Relaxed structures: Amm2 BaTiO3(010) on Fm-3m CaF2(110)

1 cell of BaTiO3(010) on 1 of CaF2(110), with [100] along [1-10]; the film is strained by −3.4% and −4.5% in the plane and +2.3% along its normal. The learned potential PET-MAD placed the film on the substrate, for up to three pairs of terminations. DFT then relaxed up to 6 Å on each side of the interface, with the rest of the substrate held and the rest of the film rigid, and the same atoms of each slab alone.

The interface (7 Ba, 10 Ca, 20 F, 21 O and 7 Ti atoms), relaxed in r2SCAN+rVV10:
65
Lattice="3.8374 0 0 0 5.4269 0 0 0 53.76" pbc="T T F"
F 0.003 1.426 7.273
F 0.003 4 7.28
Ca 1.921 2.713 7.46
Ca 0.001 0 9.131
F 1.921 1.349 9.235
F 1.921 4.078 9.236
F 0.001 1.355 11.118
F 0.001 4.071 11.119
Ca 1.919 2.713 11.154
Ca 0 0 13.048
F 1.919 1.357 13.048
F 1.919 4.07 13.048
F 0 1.357 14.967
Ca 1.919 2.713 14.967
F 0 4.07 14.967
Ca 0 0 16.886
F 1.919 1.357 16.886
F 1.919 4.07 16.886
F 0 1.357 18.804
Ca 1.919 2.713 18.804
F 0 4.07 18.804
Ca 3.837 0.007 20.707
F 1.918 1.363 20.717
F 1.918 4.076 20.735
F 3.836 1.377 22.59
Ca 1.918 2.72 22.678
F 3.837 4.065 22.652
Ca 3.835 0.03 24.464
F 1.917 1.319 24.475
F 1.918 4.02 24.759
O 3.834 0.793 26.57
Ba 1.914 2.335 27.107
O 1.914 4.898 27.901
Ti 3.826 5.178 28.093
O 3.833 3.577 29.233
O 3.83 0.953 29.375
Ti 3.825 2.445 30.736
O 1.913 2.321 30.806
Ba 1.91 5.079 30.813
O 3.83 0.97 32.246
O 3.831 3.698 32.158
Ba 1.911 2.38 33.658
O 1.911 5.032 33.657
Ti 3.829 5.158 33.659
O 3.831 0.948 35.091
O 3.829 3.662 35.122
O 1.911 2.319 36.556
Ti 3.829 2.445 36.558
Ba 1.911 5.094 36.557
O 3.829 0.949 38.021
O 3.831 3.662 37.99
Ba 1.911 2.38 39.456
O 1.911 5.032 39.455
Ti 3.829 5.158 39.457
O 3.831 0.948 40.889
O 3.829 3.662 40.92
Ba 1.911 5.076 42.318
O 1.912 2.304 42.355
Ti 3.828 2.448 42.371
O 3.829 0.96 43.77
O 3.832 3.618 43.818
Ti 3.827 5.25 45.166
O 1.914 4.889 45.297
Ba 1.911 2.339 45.432
O 3.832 0.998 46.471

The strained slab of Amm2 BaTiO3(010) alone (7 Ba, 21 O and 7 Ti atoms), relaxed in r2SCAN+rVV10:
35
Lattice="3.8374 0 0 0 5.4269 0 0 0 33.6" pbc="T T F"
O 3.829 1.028 6.895
Ba 1.91 2.357 7.946
O 1.91 4.909 8.059
Ti 3.829 5.267 8.183
O 3.829 3.633 9.534
O 3.829 0.971 9.593
O 1.91 2.323 11.001
Ti 3.829 2.46 10.992
Ba 1.91 5.088 11.025
O 3.829 3.7 12.413
O 3.829 0.98 12.488
Ba 1.91 2.389 13.9
O 1.91 5.04 13.899
Ti 3.828 5.167 13.901
O 3.829 0.957 15.334
O 3.827 3.67 15.364
O 1.91 2.327 16.798
Ti 3.828 2.453 16.8
Ba 1.91 5.102 16.799
O 3.829 3.67 18.233
O 3.827 0.957 18.263
Ba 1.91 2.389 19.698
O 1.91 5.04 19.697
Ti 3.828 5.167 19.7
O 3.829 0.957 21.132
O 3.827 3.67 21.162
O 1.91 2.313 22.597
Ti 3.826 2.457 22.613
Ba 1.909 5.085 22.56
O 3.827 0.968 24.013
O 3.83 3.627 24.06
Ti 3.825 5.258 25.408
O 1.912 4.897 25.54
Ba 1.91 2.347 25.674
O 3.831 1.006 26.714
